Relaxed point defects in TlGaO2 (R32)

Each is one defect in a periodic cell, named by the atoms that it adds and removes. Nearby atoms may have rearranged, and its site needn't be the most stable one. Unless it was free, the lattice is the bulk crystal's, which may come from another functional.

One O vacancy (Ga12O23Tl12, charge +2), loosely relaxed in r2SCAN:
47
Lattice="-2.7307 7.8827 -4.8413 -5.4613 6.3062 4.8413 5.4613 6.3062 4.8413" pbc="T T T"
O -0.958 8.036 -2.395
O -3.754 9.327 -2.43
O -0.787 11.057 -2.371
Ga -2.729 7.872 -2.14
Ga 0.037 9.506 -1.775
Tl 0.086 6.194 -0.532
Tl -2.793 11.12 -0.542
O -2.649 4.78 0.013
O -5.465 9.591 -0.023
O 0 9.457 0.057
Tl 0.021 12.621 0.567
Tl -0.012 3.09 0.717
Tl -2.588 7.901 0.719
Tl -5.541 12.63 0.686
Ga -2.7 4.675 1.825
Ga -5.427 9.51 1.792
Ga 0.017 9.483 1.882
Ga -2.738 14.152 1.851
O -3.638 9.517 2.331
O -3.669 6.197 2.364
O 1.721 6.231 2.373
O -0.856 7.912 2.429
O -6.399 10.94 2.446
O -3.553 12.564 2.351
O -0.975 4.829 2.48
O 1.773 9.528 2.467
O -0.939 10.988 2.458
O 1.922 12.568 2.472
O -0.983 14.212 2.504
O -3.676 15.647 2.459
Ga -0.018 6.33 3.022
Ga -2.743 11.014 2.975
Ga 2.77 10.976 3.044
Ga -0.059 15.755 3.007
Tl 2.799 7.785 4.14
Tl -0.08 12.538 4.107
Tl -2.705 17.434 4.131
Tl -2.825 7.888 4.244
O -2.813 11.025 4.802
O 0.072 6.415 4.859
Tl 0.015 9.306 5.372
Tl -2.812 14.298 5.39
Ga -2.796 11.041 6.634
Ga 0.007 12.62 6.942
O 1.901 9.42 7.182
O -1.027 11.171 7.235
O -0.744 14.23 7.232

One O vacancy (Ga12O23Tl12, charge +1, atomic moments summing to 0.6 μB), loosely relaxed in r2SCAN:
47
Lattice="-2.7307 7.8827 -4.8413 -5.4613 6.3062 4.8413 5.4613 6.3062 4.8413" pbc="T T T"
O -0.941 8.062 -2.467
O -3.749 9.33 -2.457
O -0.79 11.064 -2.373
Ga -2.708 7.878 -2.039
Ga 0.041 9.508 -1.8
Tl 0.045 6.233 -0.545
Tl -2.786 11.085 -0.549
O -2.683 4.762 0.014
O 0.014 9.457 0.033
O -5.486 9.563 -0.019
Tl 0.037 12.612 0.562
Tl 0.003 3.078 0.7
Tl -5.547 12.637 0.68
Tl -2.683 7.864 0.791
Ga -2.694 4.66 1.836
Ga -5.445 9.509 1.806
Ga -2.744 14.172 1.846
Ga 0.012 9.468 1.861
O -0.949 4.808 2.447
O 1.728 6.234 2.386
O -0.829 7.897 2.428
O -3.672 9.556 2.368
O -0.958 10.957 2.442
O -3.554 12.59 2.372
O 1.946 12.563 2.411
O -3.669 6.123 2.48
O 1.768 9.523 2.456
O -6.41 10.945 2.453
O -0.987 14.234 2.467
O -3.662 15.675 2.46
Ga -0.014 6.315 3.016
Ga -2.746 11.035 2.992
Ga 2.756 10.982 3.032
Ga -0.043 15.749 3.001
Tl 2.807 7.788 4.146
Tl -0.023 12.559 4.051
Tl -2.69 17.46 4.138
Tl -2.804 7.875 4.254
O -2.807 11.065 4.82
O 0.021 6.407 4.853
Tl 0.01 9.33 5.37
Tl -2.788 14.277 5.393
Ga -2.781 11.048 6.653
Ga 0.025 12.625 6.872
O 1.902 9.407 7.186
O -1.028 11.183 7.266
O -0.753 14.23 7.259

One Ga vacancy (Ga11O24Tl12, charge -3), loosely relaxed in r2SCAN:
47
Lattice="-2.7307 7.8827 -4.8413 -5.4613 6.3062 4.8413 5.4613 6.3062 4.8413" pbc="T T T"
O -0.729 10.949 -2.412
O -0.789 7.958 -2.13
O -3.71 9.561 -2.036
Ga 0.15 9.455 -1.747
Tl -2.668 7.892 -0.584
Tl -2.633 11.252 -0.497
Tl 0.034 6.014 -0.44
O 0.218 9.747 0.057
Tl 0.561 12.891 0.703
Tl 0.063 2.398 0.788
Tl -5.927 13.034 0.777
Ga -2.723 4.747 1.84
Ga -5.517 9.502 1.812
Ga 0.017 9.468 1.835
Ga -2.639 14.208 1.82
O -3.797 6.203 2.196
O -3.738 9.672 2.229
O -0.726 7.846 2.27
O -0.879 14.36 2.383
O 1.747 6.127 2.458
O 1.78 9.45 2.468
O -6.476 10.954 2.466
O -3.412 12.682 2.462
O -3.554 15.708 2.473
O -1.042 4.892 2.579
O -0.969 10.836 2.574
O 1.812 12.486 2.706
Ga 0.002 6.332 3.022
Ga -2.756 11.049 2.975
Ga 2.699 10.948 3.091
Ga -0.043 15.871 3.082
Tl -2.745 7.897 3.733
Tl -0.097 12.592 4.216
Tl 2.693 7.881 4.256
Tl -2.658 17.362 4.316
O 0.024 6.547 4.847
O -2.969 10.964 4.805
O 2.896 10.705 4.895
O -0.487 15.773 4.871
Tl -2.733 14.165 5.427
Tl -0.035 9.437 5.463
Ga -2.803 10.969 6.633
O -1.026 11.15 7.107
O 1.852 9.529 7.297
O -0.824 14.219 7.262
Ga -0.045 12.583 7.771
O 0.008 12.517 9.595

One Tl vacancy (Ga12O24Tl11, charge -1), relaxed in r2SCAN:
47
Lattice="-2.7307 7.8827 -4.8413 -5.4613 6.3062 4.8413 5.4613 6.3062 4.8413" pbc="T T T"
Ga -2.735 7.862 -3
O -0.994 7.978 -2.365
O -3.69 9.327 -2.385
Ga 0.005 9.461 -1.856
Tl -0.225 6.337 -0.501
Tl -2.754 10.806 -0.533
O -2.65 4.761 -0.022
O -5.411 9.613 -0.014
O 0.03 9.655 -0.026
Tl 0.045 3.09 0.586
Tl -5.434 12.621 0.641
Tl -0.019 12.55 0.635
Ga -2.71 4.745 1.816
Ga -5.425 9.443 1.815
Ga -0.047 9.42 1.802
Ga -2.702 14.2 1.836
O 1.939 3.116 2.319
O -0.753 7.799 2.303
O -3.518 12.623 2.342
O 1.714 9.538 2.433
O -6.442 10.901 2.401
O 1.952 12.576 2.388
O -3.687 15.658 2.441
O -0.979 4.796 2.498
O -3.739 6.132 2.455
O 1.785 6.173 2.472
O -3.732 9.624 2.51
O -0.973 10.893 2.472
O -0.964 14.283 2.483
Ga 0.016 6.272 3.02
Ga 2.727 10.986 2.981
Ga -2.737 11.088 3.035
Ga 0.002 15.777 2.996
Tl -2.703 7.845 3.909
Tl 2.717 7.856 4.245
Tl -2.699 17.311 4.211
Tl 0.164 12.65 4.31
O 0.097 6.476 4.849
O 5.381 6.429 4.854
O -2.699 11.305 4.861
Tl -0.03 9.429 5.416
Tl -2.746 14.13 5.45
Ga -2.729 11.021 6.674
O 1.945 9.439 7.176
O -0.777 14.156 7.185
O -0.989 11.104 7.313
Ga -0.019 12.591 7.86

One interstitial O atom (Ga12O25Tl12, charge -2), loosely relaxed in r2SCAN:
49
Lattice="-2.7307 7.8827 -4.8413 -5.4613 6.3062 4.8413 5.4613 6.3062 4.8413" pbc="T T T"
Ga -2.722 7.923 -3.108
O -0.953 8.044 -2.571
O -3.753 9.312 -2.46
Ga 0.036 9.453 -1.861
Tl -0.056 6.305 -0.739
Tl -2.836 10.89 -0.663
O -5.209 9.792 -0.124
O -2.712 4.831 -0.015
O -0.235 9.345 -0.04
O -3.263 14.105 0.03
Tl 0.114 3.204 0.547
Tl 0.046 12.625 0.483
Tl -5.332 12.668 0.518
Tl -2.726 7.841 0.617
O -0.912 14.896 1.13
Ga -5.419 9.469 1.669
Ga -2.672 4.693 1.819
Ga -0.059 9.46 1.792
Ga -2.552 14.203 1.863
O 2.011 3.128 2.34
O -0.894 4.802 2.313
O 1.663 9.714 2.345
O -3.524 12.628 2.343
O -0.729 7.829 2.412
O -3.717 9.593 2.422
O -6.449 10.805 2.447
O -1.038 10.891 2.448
O 2.011 12.657 2.358
O -3.585 6.149 2.53
O -3.657 15.639 2.478
O 1.807 6.059 2.748
Ga -0.128 15.594 2.865
Ga -2.779 11.071 3.012
Ga 2.721 11.066 2.977
Ga -0.001 6.245 3.107
O -1.343 14.21 3.434
Tl 3.001 8.046 4.087
Tl -2.597 17.313 4.219
Tl -2.613 7.906 4.254
Tl 0.015 12.407 4.316
O 5.297 6.404 4.736
O -2.858 11.246 4.866
Tl -2.882 14.115 5.381
Tl 0.183 9.263 5.456
Ga -2.688 11.043 6.698
O -0.6 14.065 6.838
O -0.911 11.124 7.207
O 1.937 9.467 7.252
Ga 0.069 12.601 7.755

One interstitial O atom (Ga12O25Tl12, charge -1, atomic moments summing to 0.9 μB), loosely relaxed in r2SCAN:
49
Lattice="-2.7307 7.8827 -4.8413 -5.4613 6.3062 4.8413 5.4613 6.3062 4.8413" pbc="T T T"
Ga -2.735 7.901 -3.078
O -0.958 8.045 -2.583
O -3.724 9.322 -2.424
Ga 0.032 9.459 -1.878
Tl -0.02 6.305 -0.739
Tl -2.803 10.913 -0.649
O -5.276 9.682 -0.079
O -0.179 9.377 -0.04
O -3.23 14.112 -0.011
Tl 0.085 12.545 0.517
Tl -5.336 12.651 0.531
Tl 0.061 3.165 0.58
Tl -2.703 7.864 0.616
O -0.834 14.962 1.088
Ga -5.42 9.473 1.732
Ga -2.694 4.706 1.837
Ga -0.021 9.445 1.801
Ga -2.588 14.218 1.772
O 1.993 3.148 2.347
O -0.907 4.81 2.301
O -3.5 12.624 2.314
O -0.747 7.841 2.401
O -3.692 9.594 2.414
O 1.723 9.623 2.372
O 1.987 12.627 2.389
O -3.659 15.644 2.447
O -3.615 6.166 2.539
O -6.433 10.837 2.478
O -0.979 10.882 2.487
O -0.796 17.366 2.461
O 1.809 6.113 2.687
Ga -0.086 15.648 2.883
Ga 2.729 11.038 2.996
Ga -2.745 11.077 2.998
Ga -0.007 6.258 3.058
O -1.295 14.198 3.232
Tl 2.924 7.93 4.023
Tl -2.632 7.92 4.248
Tl -2.605 17.307 4.213
Tl 0.056 12.451 4.302
O 5.172 6.375 4.772
O 2.668 11.046 4.842
O -2.859 11.271 4.849
Tl -2.804 14.134 5.302
Tl 0.142 9.358 5.468
Ga -2.696 11.054 6.676
O -0.695 14.123 7.042
O -0.921 11.131 7.199
Ga 0.051 12.591 7.801

One interstitial Ga atom (Ga13O24Tl12, charge +3), loosely relaxed in r2SCAN:
49
Lattice="-2.7307 7.8827 -4.8413 -5.4613 6.3062 4.8413 5.4613 6.3062 4.8413" pbc="T T T"
Ga -2.665 7.873 -3.048
O -0.97 7.97 -2.359
O -3.628 9.42 -2.437
Ga -2.726 11.02 -2.391
Ga 0.01 9.407 -1.772
Tl -0.058 6.245 -0.612
Tl -0.064 2.879 -0.29
O -5.237 9.639 -0.09
O -0.016 0.216 -0.019
O -2.632 4.983 -0.043
O -0.05 9.68 0.023
O -2.788 14.176 0.008
Tl -2.529 11.136 0.287
Tl 0.218 12.657 0.544
Tl -2.782 7.773 0.553
Tl -5.511 12.603 0.578
Ga -5.475 9.47 1.675
Ga -2.744 4.7 1.752
Ga -0.044 9.408 1.843
Ga -2.713 14.192 1.852
O -0.81 7.778 2.323
O -1.146 10.836 2.341
O -3.433 12.52 2.289
O 1.94 12.638 2.335
O 1.851 3.111 2.382
O -0.921 4.723 2.406
O -6.472 10.852 2.424
O -0.941 14.303 2.406
O -3.65 6.14 2.467
O 1.756 6.174 2.501
O 1.674 9.565 2.504
O -3.713 15.643 2.451
O -3.845 9.602 2.593
Ga 0.002 6.284 3.03
Ga 2.688 11.044 2.973
Ga -0.005 15.782 2.959
Ga -2.797 11.012 3.197
Tl -2.591 7.773 4.225
Tl -0.063 12.599 4.168
Tl -2.683 17.224 4.211
Tl 2.504 7.867 4.305
O -2.621 11.164 4.965
Tl -0.075 9.51 5.47
Tl -2.771 14.158 5.55
Ga -2.718 11.047 6.762
O 1.964 9.427 7.126
O -0.7 14.207 7.272
O -0.978 11.079 7.375
Ga 0.034 12.566 7.831

One interstitial Ga atom (Ga13O24Tl12, charge +1), loosely relaxed in r2SCAN:
49
Lattice="-2.7307 7.8827 -4.8413 -5.4613 6.3062 4.8413 5.4613 6.3062 4.8413" pbc="T T T"
O -2.783 7.96 -4.753
Ga -2.632 7.643 -2.86
O -3.765 9.118 -2.494
O -0.916 8.024 -2.432
Ga 0 9.561 -1.877
Tl -2.71 10.969 -0.723
Tl 0.365 6.915 -0.566
O -2.666 4.717 0.042
O -5.312 9.395 0.046
O 0.014 9.775 -0.031
Tl 0.096 4.189 0.227
Ga -0.857 1.784 0.462
Tl -0.043 12.561 0.601
Tl -2.737 7.768 0.658
Tl -5.383 12.478 0.656
Ga 0.002 9.457 1.791
Ga -2.734 14.18 1.825
Ga -2.763 4.618 1.875
Ga -5.363 9.398 1.885
O 1.91 3.167 2.283
O -0.804 7.872 2.334
O 1.683 6.195 2.405
O -6.397 10.823 2.438
O -0.917 10.932 2.427
O 1.985 12.409 2.376
O -3.492 12.571 2.359
O -3.691 15.653 2.445
O -0.79 17.229 2.446
O -1.023 4.784 2.483
O -3.695 6.095 2.505
O -3.622 9.538 2.501
O 1.751 9.457 2.453
O -1.018 14.216 2.503
Ga -0.095 6.284 2.983
Ga -2.668 11.043 3.025
Ga 2.794 10.886 3.055
Ga -0.04 15.663 3.076
Tl 2.189 7.822 4.232
Tl 0.06 12.484 4.234
Tl -2.758 7.879 4.287
Tl -2.738 17.248 4.292
O -0.044 6.39 4.826
O -2.44 11.208 4.86
Tl -0.141 9.491 5.523
Tl -2.45 14.193 5.544
Ga -2.746 11.067 6.68
O -0.703 14.132 7.321
O -1.023 11.082 7.396
Ga 0.009 12.525 7.866

One interstitial Ga atom (Ga13O24Tl12, charge +2, atomic moments summing to 0.7 μB), loosely relaxed in r2SCAN:
49
Lattice="-2.7307 7.8827 -4.8413 -5.4613 6.3062 4.8413 5.4613 6.3062 4.8413" pbc="T T T"
Ga -2.677 7.881 -3.074
O -3.662 9.406 -2.485
O -0.972 7.984 -2.381
Ga -2.716 11.058 -2.219
Ga 0.007 9.428 -1.782
Tl -0.01 6.29 -0.64
Tl 0.03 2.979 -0.204
O -2.691 4.948 -0.053
O -5.347 9.648 -0.076
O -0.141 9.684 0.031
Tl -2.642 10.735 0.352
Tl -2.748 7.638 0.541
Tl -5.445 12.591 0.587
Tl 0.084 12.617 0.58
Ga -5.486 9.456 1.714
Ga -2.751 4.678 1.757
Ga -0.014 9.413 1.86
Ga -2.72 14.195 1.854
O 1.91 3.086 2.277
O -0.799 7.79 2.305
O -3.462 12.563 2.331
O 1.941 12.631 2.304
O -0.946 4.792 2.361
O -3.663 6.138 2.443
O -6.457 10.882 2.417
O -0.947 14.282 2.41
O 1.77 6.166 2.54
O 1.727 9.548 2.454
O -1.005 10.854 2.52
O -3.693 15.639 2.522
O -3.831 9.615 2.602
Ga 0.004 6.293 3.04
Ga 2.696 11.049 2.95
Ga -0.002 15.762 2.954
Ga -2.748 11.043 3.163
Tl -2.607 7.765 4.227
Tl 2.614 7.861 4.245
Tl -0.033 12.594 4.192
Tl -2.682 17.283 4.225
O -5.435 6.551 4.796
O -0.079 6.477 4.859
O -2.741 11.299 4.939
Tl -0.055 9.446 5.456
Tl -2.759 14.143 5.474
Ga -2.713 11.048 6.737
O 1.939 9.413 7.138
O -0.746 14.174 7.187
O -0.972 11.094 7.345
Ga 0.022 12.589 7.809

One interstitial Tl atom (Ga12O24Tl13, charge +3), loosely relaxed in r2SCAN:
49
Lattice="-2.7307 7.8827 -4.8413 -5.4613 6.3062 4.8413 5.4613 6.3062 4.8413" pbc="T T T"
O -2.814 7.95 -4.708
Ga -2.717 7.66 -2.831
O -0.932 7.918 -2.419
O -3.666 9.193 -2.301
Ga -0.066 9.501 -1.938
Tl -2.769 11.025 -0.638
O -0.024 9.305 -0.059
Tl -0.393 4.988 -0.02
Tl 0.07 2.367 0.57
Tl -2.728 7.78 0.585
Tl 0.027 12.504 0.582
Tl -5.438 12.565 0.682
Ga -0.024 9.386 1.817
Ga -2.665 14.177 1.767
Ga -2.82 4.623 1.93
Ga -5.384 9.413 1.85
O 1.826 3.112 2.338
O -1.015 4.832 2.334
O -3.623 9.548 2.293
O -0.913 14.226 2.32
O -0.832 7.814 2.357
O 1.749 9.398 2.38
O -0.934 10.874 2.403
O 1.883 12.425 2.444
O -3.449 12.608 2.423
O -3.752 6.098 2.51
O 1.74 6.145 2.489
O -6.455 10.773 2.537
O -0.807 17.223 2.487
O -3.722 15.512 2.552
Ga -0.027 6.265 3.001
Ga 2.662 10.858 2.999
Ga -2.688 10.984 2.991
Ga 0.001 15.658 3.063
Tl -2.6 7.824 4.142
Tl -0.032 12.52 4.182
Tl -4.562 13.52 4.239
Tl -2.706 17.206 4.279
Tl 2.518 7.764 4.369
O -0.23 6.341 4.816
O -2.808 11.005 4.82
O 2.792 10.899 4.879
O -0.282 15.565 4.892
Tl -0.076 9.473 5.55
Tl -2.328 14.178 5.766
Ga -2.793 10.997 6.656
O -1.046 11.085 7.303
O -0.738 14.155 7.385
Ga -0.038 12.497 7.932

One interstitial Tl atom (Ga12O24Tl13, charge +1), loosely relaxed in r2SCAN:
49
Lattice="-2.7307 7.8827 -4.8413 -5.4613 6.3062 4.8413 5.4613 6.3062 4.8413" pbc="T T T"
Ga -2.822 7.635 -2.886
O -1.055 8.105 -2.515
O -3.748 9.154 -2.34
Ga -0.049 9.579 -1.9
Tl 0.615 7.133 -0.722
Tl -2.806 10.945 -0.645
O -0.082 9.692 -0.045
O 2.556 13.809 0.082
Tl -0.321 4.697 0.155
Tl 0.458 2.095 0.506
Tl -2.795 7.745 0.557
Tl -0.069 12.517 0.575
Tl -5.534 12.525 0.67
Ga -0.008 9.415 1.785
Ga -2.707 14.179 1.771
Ga -5.417 9.384 1.91
Ga -2.82 4.634 1.987
O -0.767 7.766 2.213
O -3.464 12.539 2.208
O 1.888 3.204 2.316
O 1.794 6.19 2.441
O -3.661 9.505 2.431
O -3.752 15.58 2.433
O -3.731 6.131 2.549
O 1.716 9.409 2.469
O -6.51 10.777 2.479
O -0.942 10.841 2.487
O 1.852 12.415 2.525
O -1.01 14.211 2.486
O -0.838 17.23 2.509
O -1.079 4.823 2.612
Ga 0.042 6.262 2.989
Ga -2.72 11.005 2.961
Ga 2.661 10.866 3.078
Ga -0.035 15.655 3.085
Tl -2.42 7.815 4.08
Tl -0.075 12.483 4.261
Tl -2.769 17.227 4.315
Tl 2.646 7.781 4.381
O 0.083 6.526 4.8
O -2.751 11.236 4.78
O -0.018 15.699 4.922
O 2.68 10.945 4.951
Tl 0.009 9.453 5.484
Tl -2.443 14.235 5.649
Ga -2.733 11.053 6.599
O -0.989 11.051 7.227
O -0.729 14.117 7.412
Ga -0.038 12.467 7.924

One interstitial Tl atom (Ga12O24Tl13, charge +2, atomic moments summing to 0.8 μB), loosely relaxed in r2SCAN:
49
Lattice="-2.7307 7.8827 -4.8413 -5.4613 6.3062 4.8413 5.4613 6.3062 4.8413" pbc="T T T"
Ga -2.741 7.632 -2.841
O -0.968 7.993 -2.443
O -3.684 9.165 -2.319
Ga -0.061 9.549 -1.926
Tl 0.738 7.212 -0.645
Tl -2.774 10.998 -0.636
O -0.098 9.53 -0.052
Tl -0.355 4.826 0.03
O 2.625 14.069 0.116
Tl 0.188 2.206 0.557
Tl -2.764 7.763 0.562
Tl -0.002 12.512 0.589
Tl -5.484 12.536 0.673
Ga -0.042 9.406 1.807
Ga -2.69 14.178 1.777
Ga -2.807 4.616 1.941
Ga -5.389 9.39 1.883
O 1.848 3.157 2.303
O -0.829 7.797 2.297
O -3.477 12.578 2.315
O -1.027 4.811 2.449
O 1.707 9.394 2.429
O -3.636 9.523 2.398
O -0.946 10.879 2.447
O -0.961 14.208 2.41
O -3.732 6.097 2.521
O 1.755 6.176 2.455
O -6.489 10.767 2.488
O 1.869 12.409 2.47
O -3.732 15.562 2.495
O -0.817 17.214 2.476
Ga -0.008 6.27 2.989
Ga 2.654 10.847 3.03
Ga -2.712 11.01 2.984
Ga -0.002 15.651 3.06
Tl -2.558 7.801 4.104
Tl -0.056 12.502 4.238
Tl -2.722 17.201 4.28
Tl 2.561 7.763 4.371
O -0.056 6.462 4.807
O -2.765 11.162 4.81
O 2.743 10.911 4.902
O -0.071 15.647 4.897
Tl -0.045 9.455 5.503
Tl -2.37 14.208 5.733
Ga -2.764 11.03 6.636
O -1.023 11.056 7.285
O -0.708 14.136 7.423
Ga -0.029 12.472 7.92

O in place of one Ga atom (Ga11O25Tl12, charge -1), loosely relaxed in r2SCAN:
48
Lattice="-2.7307 7.8827 -4.8413 -5.4613 6.3062 4.8413 5.4613 6.3062 4.8413" pbc="T T T"
O -0.639 10.949 -2.471
O -3.567 9.592 -2.108
O -0.638 7.929 -2.005
Ga 0.245 9.515 -1.722
Tl 0.12 6.005 -0.514
Tl -2.891 11.196 -0.483
Tl -2.65 7.906 -0.105
O -2.537 4.867 0.02
O 0.384 9.791 0.096
Tl 0 12.403 0.476
Tl 0.042 2.834 0.818
Tl -7.062 13.296 1.185
Ga -5.493 9.579 1.708
Ga -2.678 4.768 1.838
Ga -2.612 14.234 1.829
Ga 0.039 9.395 1.864
O -0.763 7.777 2.175
O -3.691 6.235 2.286
O 1.556 11.816 2.328
O -3.785 9.675 2.358
O -0.993 10.811 2.443
O -6.545 11.004 2.352
O -3.407 12.686 2.368
O 2.018 13.204 2.444
O -0.846 14.294 2.402
O 1.781 6.099 2.475
O -3.429 15.774 2.571
O -1.049 4.899 2.697
O 1.724 9.193 2.684
Ga 0.035 6.355 3.042
Ga -2.746 11.076 2.956
Ga 0.103 15.783 2.95
Ga 2.758 10.634 3.151
Tl -2.725 7.893 3.892
Tl -2.394 17.406 4.099
Tl -0.113 12.568 4.183
Tl 2.815 7.555 4.387
O -5.286 6.73 4.633
O -0.342 16.008 4.744
O -2.664 11.166 4.808
O 0.147 6.725 4.856
Tl 0.008 9.439 5.349
Tl -2.774 14.143 5.456
Ga -2.69 10.989 6.636
O 1.959 9.454 7.121
O -0.811 14.28 7.08
O -0.958 11.206 7.28
Ga 0.024 12.726 7.649

O in place of one Ga atom (Ga11O25Tl12, charge -3), loosely relaxed in r2SCAN:
48
Lattice="-2.7307 7.8827 -4.8413 -5.4613 6.3062 4.8413 5.4613 6.3062 4.8413" pbc="T T T"
O -0.76 11.018 -2.368
O -0.821 8.002 -2.016
O -3.679 9.65 -2.017
Ga 0.125 9.513 -1.729
Tl 0.125 6.096 -0.502
Tl -2.841 11.324 -0.466
Tl -2.605 8.022 -0.356
O -2.825 4.946 -0.008
O 0.36 9.796 0.077
Tl 0.214 12.73 0.552
Tl 0.061 2.457 0.816
Tl -6.254 13.146 0.821
Ga -2.707 4.831 1.817
Ga -5.381 9.472 1.795
Ga -2.692 14.247 1.793
Ga 0.094 9.49 1.853
O 2.001 11.895 1.99
O -0.72 7.891 2.282
O -3.619 9.636 2.284
O -3.657 15.734 2.326
O -3.74 6.244 2.372
O 1.818 6.167 2.427
O -3.404 12.681 2.437
O -0.972 14.444 2.45
O -1.005 4.938 2.517
O -0.885 10.915 2.514
O 1.822 9.274 2.564
O 1.733 13.256 2.57
O -6.312 10.795 2.69
Ga 0.055 6.373 2.976
Ga -2.673 11.08 2.959
Ga -0.01 15.908 3.048
Ga 2.844 10.707 3.132
Tl -2.696 7.93 3.842
Tl 0.002 12.696 4.203
Tl -2.661 17.355 4.21
Tl 2.766 7.725 4.354
O 5.285 6.285 4.711
O 0.185 6.52 4.805
O -2.878 10.991 4.785
O -0.32 15.995 4.869
Tl 0.008 9.484 5.386
Tl -2.682 14.167 5.435
Ga -2.761 10.975 6.609
O 1.941 9.542 7.127
O -0.977 11.132 7.074
O -0.762 14.198 7.124
Ga -0.042 12.601 7.746

O in place of one Ga atom (Ga11O25Tl12, charge -5), loosely relaxed in r2SCAN:
48
Lattice="-2.7307 7.8827 -4.8413 -5.4613 6.3062 4.8413 5.4613 6.3062 4.8413" pbc="T T T"
O -0.683 10.948 -2.477
O -3.66 9.69 -2.266
O -0.802 7.933 -1.834
Ga 0.131 9.466 -1.731
Tl 0.046 6.005 -0.493
Tl -2.741 11.182 -0.546
Tl -2.723 7.924 -0.288
O -0.151 0.417 -0.149
O -5.617 9.885 -0.061
O 0.225 9.838 0.046
O -2.429 5.434 0.114
Tl 0.003 2.748 0.634
Tl 0.332 12.74 0.59
Tl -6.578 13.133 1.015
Ga -5.455 9.554 1.73
Ga 0.02 9.405 1.801
Ga -2.644 14.221 1.793
Ga -2.681 4.896 1.851
O -0.853 7.794 2.183
O 1.717 6.065 2.339
O -3.368 12.624 2.279
O 1.703 9.053 2.433
O -3.746 9.624 2.421
O 2.123 12.997 2.363
O -3.606 15.681 2.42
O -3.75 6.251 2.486
O -0.973 10.791 2.504
O 1.728 11.557 2.472
O -0.925 14.424 2.48
O -6.477 10.836 2.558
O -1.065 4.932 2.747
Ga 0.03 6.393 2.998
Ga -2.725 11.05 2.966
Ga 0.042 15.951 2.963
Ga 2.864 10.388 3.54
Tl -2.731 7.867 4.004
Tl 0.042 12.539 4.121
Tl -2.628 17.297 4.216
Tl 2.825 7.732 4.476
O 0.126 6.688 4.822
O -2.568 11.109 4.8
Tl 0.009 9.428 5.278
Tl -2.804 14.139 5.45
Ga -2.713 10.96 6.616
O -0.754 14.19 6.867
O 1.917 9.583 7.082
O -0.98 11.176 7.235
Ga -0.071 12.711 7.749

O in place of one Ga atom (Ga11O25Tl12, charge +2, atomic moments summing to 0.8 μB), loosely relaxed in r2SCAN:
48
Lattice="-2.7307 7.8827 -4.8413 -5.4613 6.3062 4.8413 5.4613 6.3062 4.8413" pbc="T T T"
O -3.607 9.618 -2.082
O -0.736 7.847 -1.812
Ga 0.113 9.483 -1.706
Tl -3.355 11.295 -0.447
Tl 0.031 5.843 -0.249
Tl -2.621 8.011 -0.167
O -2.572 5.221 -0.09
O -5.367 9.787 -0.019
O 0.249 9.88 0.094
O -7.806 13.56 0.285
Tl -0.368 12.311 0.383
Tl 0.109 2.585 0.954
Tl -5.66 12.953 1.27
O 2.343 13.611 1.471
Ga -2.726 4.779 1.72
Ga -5.422 9.486 1.804
O 1.793 12.287 1.807
Ga -2.641 14.279 1.791
Ga 0.01 9.486 1.888
O -0.816 7.869 2.229
O -3.457 12.655 2.215
O 1.991 3.063 2.314
O -6.445 10.991 2.345
O 1.721 6.189 2.387
O -0.977 10.96 2.446
O -3.671 15.692 2.371
O -1.042 4.91 2.522
O -3.731 9.652 2.522
O -0.941 14.327 2.527
O -3.739 6.094 2.563
O 1.704 9.525 2.689
Ga -0.013 6.378 3.009
Ga 2.733 11.004 2.997
Ga -2.74 11.117 3.015
Ga 0.006 15.837 2.961
Tl -2.744 7.878 3.865
Tl -0.078 12.594 4.165
Tl -2.578 17.236 4.213
Tl 2.697 7.67 4.341
O 0.21 6.731 4.809
O -2.57 11.353 4.837
Tl -0.144 9.436 5.41
Tl -2.79 14.179 5.508
Ga -2.778 11.017 6.642
O 2.017 9.412 6.878
O -0.721 14.203 7.245
O -1.105 11.118 7.449
Ga -0.051 12.558 7.67

O in place of one Ga atom (Ga11O25Tl12, charge -2, atomic moments summing to 0.8 μB), loosely relaxed in r2SCAN:
48
Lattice="-2.7307 7.8827 -4.8413 -5.4613 6.3062 4.8413 5.4613 6.3062 4.8413" pbc="T T T"
O -0.661 10.973 -2.459
O -3.596 9.62 -2.159
O -0.742 8.004 -1.849
Ga 0.212 9.542 -1.682
Tl 0.08 5.998 -0.52
Tl -2.948 11.208 -0.477
Tl -2.694 7.948 -0.278
O -5.63 9.804 -0.074
O -2.636 4.931 0.016
O 0.363 9.878 0.127
Tl 0.031 12.434 0.492
Tl 0.046 2.817 0.789
Tl -6.803 13.363 1.075
Ga -5.436 9.521 1.72
Ga -2.698 4.773 1.838
Ga -2.646 14.212 1.824
Ga 0.033 9.41 1.879
O -0.769 7.793 2.196
O 1.657 11.821 2.247
O -3.705 6.211 2.368
O -3.739 9.633 2.416
O -3.437 12.656 2.355
O 2.169 13.18 2.352
O 1.79 6.123 2.457
O -0.977 10.842 2.464
O -6.479 10.85 2.485
O -0.891 14.321 2.455
O -3.519 15.727 2.49
O -1.046 4.907 2.658
O 1.713 9.191 2.686
Ga 0.042 6.354 3.027
Ga -2.738 11.075 2.972
Ga 0.079 15.822 2.953
Ga 2.77 10.616 3.16
Tl -2.714 7.865 3.888
Tl -0.039 12.549 4.178
Tl -2.452 17.343 4.204
Tl 2.817 7.563 4.428
O -5.492 6.726 4.638
O 0.174 6.66 4.846
O -2.65 11.218 4.814
Tl -0.018 9.421 5.399
Tl -2.788 14.132 5.456
Ga -2.697 10.995 6.633
O -0.792 14.204 6.945
O 1.941 9.457 7.085
O -0.958 11.169 7.244
Ga -0.01 12.691 7.678
